Relaxed point defects in Ba3Ta4O12F2 (R-3m)

Each is one defect in a periodic cell, named by the atoms that it adds and removes. Nearby atoms may have rearranged, and its site needn't be the most stable one. Unless it was free, the lattice is the bulk crystal's, which may come from another functional.

Ba in place of one O atom (Ba13F8O47Ta16, charge +3, atomic moments summing to 0.4 μB), loosely relaxed in r2SCAN:
84
Lattice="0 8.8138 6.1054 7.6329 -4.4069 6.1054 7.6329 4.4069 -6.1054" pbc="T T T"
F 7.712 4.56 -4.367
Ba 7.621 2.369 -3.23
Ta 11.428 2.212 -3.045
Ba 9.548 5.54 -3.022
O 5.234 3.013 -1.889
O 10.004 3.033 -1.921
O 7.63 7.184 -1.928
O 7.584 2.766 -0.378
O 8.927 5.171 -0.381
O 6.23 5.264 -0.421
Ba 7.61 0.013 0.011
Ta 11.449 0.006 0.006
Ta 9.514 3.322 0.01
Ta 13.308 3.331 0.02
Ta 5.705 3.522 -0.023
Ta 7.651 6.663 -0.009
Ta 9.505 9.874 -0.009
O 2.525 1.427 0.41
O 9.976 1.385 0.397
O 12.75 1.435 0.377
O 3.843 3.712 0.409
O 11.409 3.764 0.383
O 6.272 8.048 0.35
O 9.019 8.014 0.359
O 7.616 10.377 0.351
F 3.728 6.467 1.735
F 11.62 6.515 1.805
O 11.438 -0.551 1.942
O 3.814 -0.545 1.911
O 1.412 3.592 1.945
O 6.197 3.58 1.91
O 9.036 3.593 1.933
O 13.818 3.591 1.933
O 7.612 6.05 1.899
O 5.214 10.211 1.916
O 10.015 10.214 1.9
F 7.616 0.012 2.526
Ba 5.577 7.641 2.875
Ba 9.699 7.621 2.892
Ba 13.407 1.105 2.968
Ta 11.428 -2.19 3.068
Ba 3.793 4.387 3.083
Ta 7.615 4.422 3.06
Ba 11.443 4.394 3.076
Ta 15.239 4.423 3.053
Ba 13.368 7.726 3.077
Ba 5.564 1.195 3.275
Ba 9.684 1.198 3.259
F 7.644 8.808 3.601
O 5.218 -1.366 4.199
O 10.017 -1.376 4.217
O 7.609 2.776 4.199
O 1.411 5.225 4.178
O 6.193 5.246 4.184
O 9.032 5.243 4.186
O 13.819 5.244 4.179
O 3.825 9.386 4.217
O 11.424 9.388 4.186
F 11.659 2.248 4.296
F 3.666 2.289 4.409
O 3.802 5.108 5.724
O 11.411 5.079 5.732
O 2.372 7.397 5.685
O 12.757 7.41 5.732
O 5.213 7.473 5.728
O 9.974 7.462 5.73
O 7.623 -1.572 5.785
O 6.255 0.795 5.765
O 8.99 0.795 5.785
Ta 9.478 -1.065 6.127
Ta 7.586 2.234 6.126
Ta 5.697 5.524 6.116
Ta 9.537 5.506 6.111
Ta 13.342 5.519 6.101
Ta 3.619 8.723 6.082
O 6.261 3.661 6.488
O 8.95 3.664 6.482
O 7.605 6.092 6.502
O 7.615 1.663 8.039
O 5.223 5.803 8.039
O 10.014 5.794 8.046
Ba 9.566 3.26 9.072
Ba 7.621 6.441 9.364
F 7.704 4.205 10.401

Ba in place of one O atom (Ba13F8O47Ta16, charge +1, atomic moments summing to 0.8 μB), loosely relaxed in r2SCAN:
84
Lattice="0 8.8138 6.1054 7.6329 -4.4069 6.1054 7.6329 4.4069 -6.1054" pbc="T T T"
F 7.679 4.583 -4.329
Ba 7.618 2.369 -3.228
Ta 11.43 2.228 -3.048
O 5.227 3.006 -1.907
O 10.008 3.04 -1.917
O 7.633 7.179 -1.935
O 7.624 2.762 -0.389
O 6.297 5.21 -0.423
O 8.976 5.183 -0.368
Ta 3.714 0.03 -0.011
Ba 7.58 0.031 0.003
Ta 11.45 -0.001 0.006
Ta 9.497 3.314 0.008
Ta 13.298 3.327 0.03
Ta 5.648 3.38 -0.011
Ta 7.63 6.614 -0.007
O 6.25 8.04 0.343
O 7.613 10.4 0.343
O 2.494 1.441 0.404
O 9.979 1.386 0.4
O 12.764 1.435 0.382
O 3.815 3.731 0.403
O 11.417 3.76 0.397
O 8.99 8.031 0.35
F 3.691 6.486 1.775
F 11.625 6.511 1.791
O 3.779 -0.569 1.92
O 11.417 -0.521 1.914
O 1.413 3.591 1.941
O 6.199 3.623 1.92
O 9.04 3.587 1.941
O 13.817 3.583 1.944
O 7.622 6.072 1.916
O 5.22 10.207 1.904
O 10.002 10.194 1.916
F 7.64 -0.003 2.523
Ba 5.575 7.644 2.879
Ba 9.692 7.625 2.865
Ba 13.377 1.103 3.025
Ta 11.428 -2.19 3.059
Ba 1.922 1.132 3.079
Ba 3.797 4.382 3.078
Ta 7.603 4.412 3.057
Ba 11.438 4.406 3.075
Ta 15.251 4.416 3.063
Ba 13.354 7.724 3.075
Ba 5.582 1.185 3.237
Ba 9.681 1.201 3.247
F 7.641 8.81 3.592
O 5.233 -1.356 4.202
O 9.998 -1.365 4.206
O 7.607 2.757 4.202
O 1.416 5.225 4.17
O 6.188 5.239 4.188
O 9.034 5.244 4.181
O 13.818 5.244 4.169
O 3.827 9.396 4.198
O 11.425 9.386 4.181
F 11.626 2.273 4.323
F 3.693 2.275 4.385
O 3.816 5.06 5.737
O 11.417 5.079 5.722
O 2.453 7.367 5.682
O 5.237 7.441 5.717
O 12.76 7.405 5.722
O 9.974 7.462 5.68
O 7.618 -1.576 5.775
O 6.258 0.794 5.782
O 8.991 0.801 5.775
Ta 9.465 -1.058 6.111
Ta 7.584 2.244 6.135
Ta 1.905 5.51 6.099
Ta 5.695 5.543 6.114
Ta 9.544 5.508 6.111
Ta 13.359 5.509 6.1
O 6.268 3.656 6.502
O 8.956 3.653 6.487
O 7.606 6.089 6.506
O 7.622 1.667 8.05
O 5.23 5.801 8.046
O 9.978 5.797 8.018
Ba 9.552 3.288 9.13
Ba 7.618 6.44 9.352
F 7.663 4.219 10.429

Ba in place of one O atom (Ba13F8O47Ta16, charge -1, atomic moments summing to 0.7 μB), loosely relaxed in r2SCAN:
84
Lattice="0 8.8138 6.1054 7.6329 -4.4069 6.1054 7.6329 4.4069 -6.1054" pbc="T T T"
F 7.909 4.287 -4.328
Ba 5.906 5.358 -3.34
Ba 7.676 2.21 -2.948
O 5.275 3.008 -1.951
O 10.045 3.11 -1.902
O 7.608 7.184 -1.915
O 7.624 2.925 -0.353
O 6.151 5.293 -0.411
O 8.945 5.256 -0.348
Ta 5.713 3.316 -0.071
Ta 3.815 0.043 -0.045
Ta 11.365 0.055 -0.021
Ta 9.553 3.409 0.028
Ba 3.82 6.678 0.045
Ta 7.566 6.696 0.025
Ta 9.392 10.02 0.052
O 12.779 1.48 0.311
O 2.486 1.481 0.407
O 5.17 1.477 0.373
O 10.044 1.496 0.385
O 3.823 3.93 0.408
O 11.443 3.858 0.383
O 8.93 8.082 0.381
Ta 5.517 10.058 0.412
O 6.166 8.007 0.491
O 7.566 10.393 0.504
F 7.583 -0.056 1.778
F 11.593 6.779 1.828
O 3.82 -0.515 1.93
O 11.449 -0.501 1.88
O 6.194 3.621 1.925
O 13.816 3.597 1.918
O 7.614 6.073 1.944
O 10.012 10.253 1.949
O 1.412 3.636 1.952
O 9.069 3.63 1.952
F 3.894 6.565 2.522
Ta 4.065 10.89 2.754
Ba 9.464 1.039 2.942
Ba 5.766 1.11 2.994
Ba 11.486 4.585 2.965
Ba 9.607 7.723 2.956
Ba 7.667 -2.176 3.086
Ta 3.814 -2.134 3.057
Ba 1.919 1.172 3.072
Ta 7.591 4.417 3.061
Ta 15.205 4.461 3.111
Ba 13.423 7.749 3.224
Ba 3.76 4.223 3.283
Ba 5.925 7.801 3.309
F 11.559 2.191 3.67
O 13.825 5.253 4.128
O 5.252 -1.319 4.166
O 9.917 -1.274 4.22
O 7.623 2.783 4.182
O 6.177 5.211 4.23
O 1.409 5.298 4.218
O 9.036 5.269 4.165
O 3.884 9.374 4.176
O 11.422 9.414 4.155
F 7.892 8.867 4.344
F 3.89 1.993 4.353
O 6.307 0.823 5.713
O 9.085 0.911 5.749
O 10.038 7.435 5.672
O 2.424 7.453 5.748
O 7.619 -1.519 5.757
O 11.386 4.985 5.769
O 3.781 5.064 5.803
O 5.177 7.406 5.805
O 12.737 7.463 5.816
Ta 5.736 -1.064 6.104
Ta 9.562 -1.094 6.063
Ta 7.611 2.232 6.139
Ta 9.46 5.604 6.099
Ta 5.633 5.493 6.165
O 6.282 3.642 6.53
O 9.061 3.608 6.483
O 7.605 5.981 6.524
O 7.642 1.707 8.05
O 10.005 5.799 8.001
O 5.248 5.793 8.089
Ba 9.486 3.428 9.265
F 7.643 4.51 10.491

Ta in place of one F atom (Ba12F7O48Ta17, charge +2), loosely relaxed in r2SCAN:
84
Lattice="0 8.8138 6.1054 7.6329 -4.4069 6.1054 7.6329 4.4069 -6.1054" pbc="T T T"
Ba 9.381 5.415 -3.169
Ta 7.633 8.801 -3.055
Ba 7.644 2.187 -2.959
Ba 5.734 5.528 -3.003
O 5.26 3.047 -1.937
O 10.034 3.05 -1.916
O 7.654 7.153 -1.913
O 7.663 2.871 -0.381
O 6.311 5.209 -0.39
O 9.064 5.233 -0.352
Ta 3.848 0.021 0.002
Ta 1.946 3.325 0.002
Ta 5.729 3.319 -0.001
Ta 9.543 3.357 -0.006
Ta 7.682 6.591 0.003
Ta 5.65 9.762 -0.004
O 13.207 1.074 0.166
O 7.514 10.822 0.279
O 2.475 1.44 0.416
O 5.202 1.436 0.362
O 10.081 1.419 0.407
O 11.503 3.615 0.416
O 3.842 3.804 0.367
O 6.267 8.024 0.414
O 8.898 8.139 0.403
O 3.808 -0.542 1.916
O 11.433 -0.546 1.912
O 1.437 3.586 1.931
O 6.214 3.587 1.922
O 9.067 3.602 1.923
O 13.872 3.578 1.929
O 7.642 6.047 1.923
F 11.512 6.659 1.91
O 5.256 10.169 1.939
O 9.981 10.22 1.919
F 7.661 -0.019 2.006
F 3.765 6.639 2.005
Ta 3.82 -2.198 3.047
Ba 11.464 4.418 3.005
Ba 9.538 7.704 3.012
Ta 3.83 11.022 3.044
Ba 5.694 1.101 3.054
Ba 9.565 1.138 3.11
Ba 3.805 4.377 3.058
Ta 7.633 4.394 3.052
Ba 5.732 7.7 3.091
F 3.621 2.085 4.023
O 5.258 -1.439 4.173
O 10.041 -1.374 4.179
F 11.518 2.237 4.19
O 7.626 2.764 4.181
O 6.205 5.228 4.179
O 9.058 5.224 4.175
O 13.829 5.214 4.195
O 1.411 5.273 4.192
F 7.665 8.826 4.191
O 3.811 9.384 4.177
O 11.406 9.358 4.19
O 7.673 -1.563 5.728
O 6.26 0.77 5.732
O 8.989 0.796 5.741
O 3.801 5.047 5.725
O 11.438 5.034 5.707
O 2.448 7.438 5.713
O 5.175 7.393 5.735
O 10.065 7.387 5.695
O 12.835 7.406 5.797
Ta 5.768 -1.118 6.08
Ta 7.597 2.153 6.103
Ta 9.492 5.434 6.108
Ta 1.985 5.535 6.079
Ta 5.748 5.52 6.096
Ta 14.533 8.359 6.086
Ta 11.24 8.807 6.092
O 6.271 3.626 6.476
O 8.986 3.619 6.49
O 7.63 5.983 6.489
O 7.64 1.681 8.044
O 5.24 5.775 8.021
O 10.029 5.79 8.011
Ba 5.748 3.328 9.066
Ba 9.513 3.319 9.142
Ba 7.64 6.612 9.125
F 8.182 4.779 10.952

Ta in place of one F atom (Ba12F7O48Ta17, charge +4), loosely relaxed in r2SCAN:
84
Lattice="0 8.8138 6.1054 7.6329 -4.4069 6.1054 7.6329 4.4069 -6.1054" pbc="T T T"
Ba 5.875 5.411 -3.13
Ba 9.386 5.411 -3.128
Ta 7.633 8.83 -3.017
Ba 7.634 2.004 -2.727
O 5.255 3.008 -1.899
O 10.011 3.01 -1.896
O 7.633 7.175 -1.892
O 6.263 5.213 -0.385
O 9.004 5.216 -0.383
O 7.632 2.889 -0.311
Ta 3.879 0.12 0.038
Ta 11.391 0.138 0.041
Ta 5.713 3.383 0.031
Ta 9.547 3.391 0.028
Ta 7.626 6.563 0.002
Ta 5.609 9.746 0.043
Ta 9.655 9.742 0.043
Ta 7.636 12.231 -0.023
O 2.387 1.424 0.393
O 5.173 1.411 0.397
O 10.088 1.412 0.398
O 12.877 1.417 0.392
O 3.817 3.767 0.396
O 11.447 3.767 0.398
O 6.271 8.013 0.418
O 8.996 8.013 0.416
O 7.635 10.416 0.558
O 11.5 -0.55 1.923
O 3.76 -0.549 1.926
O 1.401 3.587 1.944
O 6.197 3.613 1.943
O 9.065 3.613 1.945
O 13.86 3.588 1.945
O 7.631 6.05 1.925
F 3.743 6.64 1.939
F 11.533 6.619 1.944
O 5.206 10.156 1.946
O 10.059 10.158 1.943
F 7.626 0.15 1.973
Ba 7.629 -2.056 2.983
Ba 3.796 4.405 3.047
Ta 3.83 -2.174 3.073
Ta 11.435 -2.174 3.073
Ba 5.665 1.167 3.139
Ba 9.59 1.159 3.132
Ta 7.633 4.417 3.074
Ba 11.466 4.387 3.06
Ba 5.687 7.675 3.089
Ba 9.585 7.669 3.078
F 3.57 2.147 4.053
F 11.684 2.125 4.06
O 5.234 -1.346 4.196
O 10.028 -1.349 4.196
O 7.632 2.79 4.214
O 1.424 5.231 4.239
O 6.211 5.249 4.202
O 9.051 5.25 4.202
O 13.839 5.224 4.24
O 3.749 9.383 4.207
O 11.51 9.382 4.205
F 7.641 8.61 4.323
O 7.631 -1.53 5.73
O 3.818 5.02 5.732
O 11.449 5.016 5.735
O 4.996 7.386 5.712
O 10.277 7.376 5.709
O 6.266 0.829 5.772
O 9 0.83 5.77
O 1.939 7.486 5.847
O 13.334 7.476 5.842
Ta 5.739 -1.055 6.127
Ta 9.526 -1.078 6.127
Ta 7.65 2.202 6.124
Ta 5.775 5.532 6.119
Ta 9.489 5.556 6.117
O 6.29 3.698 6.508
O 8.976 3.694 6.505
O 7.632 6.095 6.46
O 5.258 5.837 8.033
O 10.003 5.838 8.032
O 7.634 1.671 8.067
Ba 5.75 3.35 9.092
Ba 9.518 3.356 9.089
F 7.633 4.705 10.656

Ta in place of one F atom (Ba12F7O48Ta17, charge +6), loosely relaxed in r2SCAN:
84
Lattice="0 8.8138 6.1054 7.6329 -4.4069 6.1054 7.6329 4.4069 -6.1054" pbc="T T T"
O 7.526 4.302 -4.442
Ba 9.472 5.501 -3.051
Ba 5.714 5.558 -2.957
Ba 7.608 2.063 -2.772
O 5.219 3.049 -1.908
O 9.998 3.019 -1.879
O 7.607 7.216 -1.899
O 6.266 5.217 -0.405
O 9.004 5.213 -0.356
O 7.622 2.878 -0.299
Ta 3.813 0.148 0.026
Ta 5.675 3.407 0.016
Ta 9.512 3.356 0.037
Ta 7.641 6.578 -0.009
Ta 5.587 9.727 0.034
Ta 7.558 12.314 0.068
O 2.342 1.434 0.364
O 5.123 1.435 0.357
O 10.139 1.379 0.394
O 11.488 3.629 0.437
O 3.766 3.782 0.372
O 6.191 8.006 0.376
O 8.924 8.076 0.39
O 7.545 10.464 0.512
F 11.439 6.557 1.786
O 3.758 -0.542 1.916
O 11.524 -0.517 1.868
F 7.713 0.01 1.919
O 1.376 3.626 1.93
O 6.172 3.635 1.92
O 9.041 3.623 1.936
O 13.818 3.634 1.909
O 7.611 6.076 1.905
F 3.826 6.586 1.88
O 5.182 10.186 1.919
O 10.033 10.19 1.948
Ba 7.603 -2.137 3.048
Ba 5.755 1.145 2.961
Ba 9.558 7.677 2.966
Ta 11.421 -2.165 3.061
Ta 3.811 -2.139 3.078
Ba 9.569 1.159 3.107
Ba 3.788 4.383 3.062
Ta 7.597 4.445 3.054
Ba 11.414 4.411 3.058
Ba 5.688 7.713 3.079
F 3.773 2.125 4.098
O 5.21 -1.323 4.24
O 10.003 -1.339 4.182
O 7.632 2.817 4.188
O 1.387 5.273 4.227
O 6.19 5.275 4.195
O 9.015 5.266 4.195
O 13.833 5.297 4.236
O 3.736 9.417 4.187
F 11.489 2.241 4.27
F 7.673 8.632 4.28
O 11.545 9.408 4.265
O 10.018 7.432 5.642
O 7.519 -1.537 5.749
O 8.903 0.814 5.733
O 6.144 1.019 5.694
O 3.78 5.033 5.734
O 11.402 5.16 5.691
O 4.956 7.401 5.693
O 1.876 7.495 5.825
O 13.228 7.671 5.82
Ta 9.5 -1.051 6.117
Ta 5.761 -0.722 6.075
Ta 7.668 2.313 6.1
Ta 2.003 5.399 6.146
Ta 9.422 5.517 6.109
Ta 5.728 5.591 6.103
Ta 11.213 8.727 6.075
O 6.307 3.73 6.485
O 9.016 3.675 6.493
O 7.599 6.076 6.476
O 7.611 1.699 8.024
O 5.218 5.854 8.025
O 9.994 5.864 7.992
Ba 5.619 3.316 8.987
Ba 9.619 3.307 9.056
Ta 7.624 0.057 9.176
F 7.607 4.421 10.503

Ta in place of one F atom (Ba12F7O48Ta17, charge +3, atomic moments summing to 0.8 μB), loosely relaxed in r2SCAN:
84
Lattice="0 8.8138 6.1054 7.6329 -4.4069 6.1054 7.6329 4.4069 -6.1054" pbc="T T T"
Ba 9.362 5.402 -3.191
Ta 7.637 8.802 -3.05
Ba 7.628 2.204 -2.997
Ba 5.724 5.509 -2.984
O 5.255 3.032 -1.931
O 10.032 3.038 -1.918
O 7.653 7.162 -1.915
O 7.676 2.878 -0.392
O 6.334 5.202 -0.389
O 9.072 5.23 -0.357
Ta 3.854 0.014 0
Ta 11.281 0.004 0.002
Ta 1.945 3.312 0
Ta 5.721 3.302 0.009
Ta 9.541 3.349 -0.005
Ta 7.692 6.58 0.002
Ta 5.679 9.771 0.001
O 13.14 1.136 0.246
O 7.503 10.799 0.259
O 2.487 1.435 0.422
O 5.207 1.426 0.364
O 10.093 1.418 0.406
O 11.512 3.634 0.403
O 3.846 3.796 0.361
O 6.277 8.031 0.402
O 8.902 8.144 0.409
O 3.812 -0.562 1.927
O 11.441 -0.544 1.929
O 13.867 3.528 1.924
O 1.423 3.581 1.927
O 6.221 3.586 1.92
O 9.067 3.599 1.92
O 7.653 6.047 1.922
F 11.478 6.676 1.904
O 5.237 10.17 1.929
O 9.992 10.235 1.924
F 7.628 -0.014 2.006
F 3.74 6.631 1.994
Ta 7.636 4.398 3.05
Ba 11.46 4.432 2.997
Ba 9.522 7.723 3.036
Ta 3.821 11.015 3.044
Ta 3.818 -2.201 3.051
Ba 5.676 1.115 3.069
Ba 9.554 1.126 3.098
Ba 3.807 4.373 3.051
Ba 5.717 7.693 3.072
F 3.582 2.086 3.99
O 5.259 -1.411 4.177
O 10.033 -1.386 4.183
F 11.504 2.243 4.164
O 7.627 2.761 4.187
O 6.21 5.224 4.18
O 9.06 5.224 4.184
O 13.825 5.208 4.181
O 1.408 5.254 4.187
F 7.622 8.85 4.172
O 3.809 9.379 4.185
O 11.427 9.37 4.189
O 7.668 -1.575 5.73
O 6.266 0.75 5.736
O 8.99 0.791 5.741
O 3.794 5.038 5.726
O 11.455 5.054 5.706
O 2.446 7.427 5.739
O 5.173 7.384 5.735
O 10.097 7.398 5.714
O 12.868 7.438 5.815
Ta 5.778 -1.098 6.087
Ta 7.634 2.175 6.097
Ta 9.514 5.446 6.105
Ta 1.996 5.528 6.082
Ta 5.765 5.519 6.097
Ta 14.561 8.402 6.073
O 6.286 3.628 6.475
O 8.994 3.619 6.492
O 7.64 5.981 6.482
O 7.612 1.642 8.03
O 5.234 5.776 8.022
O 10.024 5.786 8.015
Ba 5.732 3.318 9.059
Ba 7.631 6.609 9.121
Ba 9.496 3.314 9.151
F 8.225 4.787 10.976

Ta in place of one F atom (Ba12F7O48Ta17, charge +5, atomic moments summing to 0.6 μB), loosely relaxed in r2SCAN:
84
Lattice="0 8.8138 6.1054 7.6329 -4.4069 6.1054 7.6329 4.4069 -6.1054" pbc="T T T"
Ba 5.832 5.458 -3.069
Ba 9.438 5.459 -3.065
Ta 7.631 8.846 -3.016
Ba 7.634 1.992 -2.687
O 5.263 3.027 -1.897
O 10.006 3.028 -1.893
O 7.635 7.192 -1.88
O 6.262 5.227 -0.375
O 9.007 5.229 -0.372
O 7.633 2.899 -0.303
Ta 3.882 0.148 0.037
Ta 11.389 0.154 0.036
Ta 5.711 3.4 0.038
Ta 9.547 3.401 0.038
Ta 7.63 6.57 0.015
Ta 5.593 9.739 0.045
Ta 9.667 9.741 0.045
Ta 7.629 12.277 -0.025
O 2.345 1.392 0.402
O 5.179 1.419 0.398
O 10.089 1.419 0.399
O 12.929 1.381 0.396
O 3.809 3.747 0.405
O 11.457 3.743 0.407
O 6.278 8.031 0.429
O 8.987 8.034 0.428
O 7.63 10.494 0.567
O 3.754 -0.54 1.92
O 11.51 -0.54 1.92
O 6.199 3.62 1.947
O 9.064 3.619 1.949
O 7.632 6.061 1.93
F 3.876 6.574 1.863
F 11.393 6.562 1.859
O 5.221 10.184 1.941
O 10.04 10.191 1.938
F 7.632 0.072 1.981
O 1.404 3.6 1.957
O 13.857 3.599 1.957
Ba 7.63 -2.123 3.018
Ta 3.831 -2.159 3.074
Ta 11.435 -2.158 3.074
Ba 9.567 1.147 3.119
Ba 5.697 1.151 3.122
Ba 3.811 4.389 3.065
Ta 7.631 4.425 3.079
Ba 11.45 4.381 3.073
Ba 5.711 7.692 3.107
Ba 9.56 7.687 3.099
F 3.627 2.138 4.11
F 11.639 2.125 4.111
O 5.233 -1.346 4.203
O 10.031 -1.348 4.204
O 7.632 2.792 4.21
O 6.214 5.264 4.205
O 9.049 5.265 4.206
O 3.76 9.398 4.207
O 11.5 9.397 4.204
O 1.413 5.262 4.252
O 13.846 5.251 4.252
F 7.639 8.634 4.395
O 7.632 -1.579 5.739
O 3.818 5.014 5.739
O 11.444 5.004 5.743
O 4.975 7.387 5.711
O 10.302 7.377 5.708
O 6.278 0.813 5.775
O 8.99 0.816 5.774
O 1.884 7.501 5.816
O 13.374 7.491 5.809
Ta 5.74 -1.055 6.132
Ta 9.519 -1.067 6.131
Ta 7.642 2.215 6.118
Ta 5.778 5.556 6.119
Ta 9.483 5.568 6.119
O 6.289 3.701 6.486
O 8.979 3.698 6.485
O 7.631 6.102 6.467
O 5.247 5.837 8.03
O 10.014 5.839 8.031
O 7.632 1.685 8.065
Ba 5.638 3.295 8.992
Ba 9.626 3.302 8.993
F 7.629 4.441 10.453

Ta in place of one O atom (Ba12F8O47Ta17, charge +1), loosely relaxed in r2SCAN:
84
Lattice="0 8.8138 6.1054 7.6329 -4.4069 6.1054 7.6329 4.4069 -6.1054" pbc="T T T"
F 7.47 4.616 -4.256
Ba 7.652 2.398 -3.289
Ba 9.494 5.47 -3.114
O 5.258 2.994 -1.954
O 10.021 2.977 -1.932
O 7.681 7.149 -1.928
O 6.451 5.088 -0.413
O 9.037 5.075 -0.388
O 7.663 2.409 -0.304
Ta 3.873 0.069 0.027
Ta 6.553 0.625 0.009
Ta 5.694 3.21 0.028
Ta 9.612 3.24 -0.002
Ta 13.422 3.224 0.045
Ta 7.721 6.545 0
Ta 5.782 9.882 -0.045
O 6.326 7.987 0.337
O 7.696 10.36 0.336
O 10.112 1.344 0.403
O 2.541 1.425 0.398
O 12.847 1.393 0.396
O 3.851 3.696 0.399
O 11.47 3.71 0.372
O 9.073 7.983 0.368
O 11.468 -0.562 1.917
F 7.2 0.249 1.861
O 9.064 3.537 1.919
O 13.867 3.546 1.95
O 1.448 3.57 1.903
O 7.678 6.057 1.935
F 3.552 6.651 1.852
O 5.288 10.167 1.889
O 10.045 10.155 1.934
O 3.796 -0.587 1.953
O 6.224 3.617 1.954
F 11.236 6.738 2.025
Ba 5.566 7.601 2.817
Ta 3.856 -2.202 3.049
Ba 7.645 -2.123 3.015
Ba 9.477 1.053 3.013
Ta 7.651 4.372 3.048
Ba 3.827 4.468 2.991
Ba 11.449 4.469 2.996
Ba 13.307 7.683 2.998
Ta 3.861 10.992 3.044
Ta 0.052 4.377 3.066
Ba 13.241 1.154 3.213
Ba 9.379 7.807 3.171
Ba 5.419 1.28 3.467
F 11.23 2.279 4.14
O 13.869 5.214 4.145
O 5.274 -1.36 4.202
O 10.036 -1.386 4.164
O 7.633 2.725 4.203
O 1.466 5.198 4.177
O 9.082 5.217 4.184
O 6.249 5.259 4.174
F 7.197 9.066 4.2
O 3.849 9.373 4.152
O 11.474 9.359 4.184
F 3.45 2.417 4.319
O 7.68 -1.609 5.717
O 9.05 0.765 5.718
O 11.5 5.016 5.711
O 3.94 5.062 5.717
O 2.635 7.294 5.691
O 10.108 7.386 5.709
O 12.856 7.364 5.713
O 6.33 0.753 5.817
O 5.559 7.586 5.802
Ta 9.555 -1.106 6.076
Ta 2.007 5.458 6.105
Ta 5.817 5.483 6.103
Ta 9.614 5.474 6.107
Ta 11.517 8.77 6.107
Ta 7.734 2.192 6.151
O 6.339 3.638 6.478
O 9.033 3.603 6.502
O 7.708 5.998 6.508
O 5.286 5.807 8.025
O 10.037 5.773 8.023
O 7.678 1.642 8.055
Ba 9.435 3.38 9.319
F 7.459 4.561 10.252

Ta in place of one O atom (Ba12F8O47Ta17, charge +3, atomic moments summing to 1.5 μB), loosely relaxed in r2SCAN:
84
Lattice="0 8.8138 6.1054 7.6329 -4.4069 6.1054 7.6329 4.4069 -6.1054" pbc="T T T"
F 7.506 4.649 -4.284
Ba 7.655 2.411 -3.319
Ba 9.502 5.485 -3.077
O 5.266 3.008 -1.915
O 10.025 2.972 -1.933
O 7.685 7.149 -1.92
O 6.369 5.118 -0.397
O 8.975 5.055 -0.404
O 7.595 2.386 -0.309
Ta 3.756 -0.011 0.024
Ta 6.618 0.586 -0.031
Ta 9.646 3.231 -0.001
Ta 13.426 3.226 0.037
Ta 5.705 3.364 0.024
Ta 7.753 6.582 0
Ta 5.78 9.884 -0.038
O 6.353 7.984 0.336
O 7.712 10.338 0.335
O 10.098 1.342 0.391
O 2.562 1.414 0.412
O 12.829 1.403 0.397
O 3.874 3.686 0.412
O 11.461 3.728 0.363
O 9.094 7.971 0.377
F 7.201 0.247 1.844
F 3.541 6.599 1.822
O 3.827 -0.558 1.947
O 11.479 -0.58 1.93
O 9.057 3.533 1.906
O 1.451 3.568 1.907
O 6.213 3.576 1.947
O 13.871 3.554 1.941
O 7.668 6.031 1.916
O 5.286 10.168 1.904
O 10.062 10.176 1.915
F 11.218 6.747 2.035
Ba 5.555 7.589 2.787
Ba 7.648 -2.123 3.016
Ba 9.478 1.048 3.014
Ba 3.818 4.454 3.029
Ba 11.447 4.473 3.001
Ba 13.302 7.683 3.002
Ta 0.048 4.38 3.061
Ta 7.676 4.374 3.054
Ta 3.875 10.984 3.055
Ba 13.256 1.168 3.165
Ba 9.368 7.813 3.197
Ba 5.446 1.263 3.492
F 11.248 2.27 4.132
F 7.177 9.076 4.138
O 5.27 -1.368 4.201
O 10.057 -1.399 4.191
O 7.639 2.732 4.201
O 1.468 5.195 4.185
O 9.078 5.208 4.186
O 13.874 5.211 4.157
O 6.256 5.257 4.172
O 3.846 9.36 4.189
O 11.48 9.366 4.186
F 3.473 2.402 4.379
O 7.687 -1.614 5.724
O 9.059 0.762 5.725
O 11.504 5.013 5.726
O 3.926 5.125 5.701
O 2.57 7.351 5.708
O 10.11 7.384 5.725
O 12.86 7.362 5.727
O 6.341 0.746 5.809
O 5.548 7.654 5.796
Ta 9.533 -1.097 6.083
Ta 7.736 2.184 6.143
Ta 1.993 5.42 6.105
Ta 5.841 5.455 6.104
Ta 9.623 5.477 6.115
Ta 11.519 8.759 6.114
O 6.319 3.635 6.468
O 9.016 3.614 6.503
O 7.704 6.01 6.497
O 7.675 1.635 8.047
O 5.286 5.814 8.012
O 10.059 5.773 8.036
Ta 3.868 6.59 9.159
Ba 9.432 3.362 9.272
F 7.474 4.548 10.246
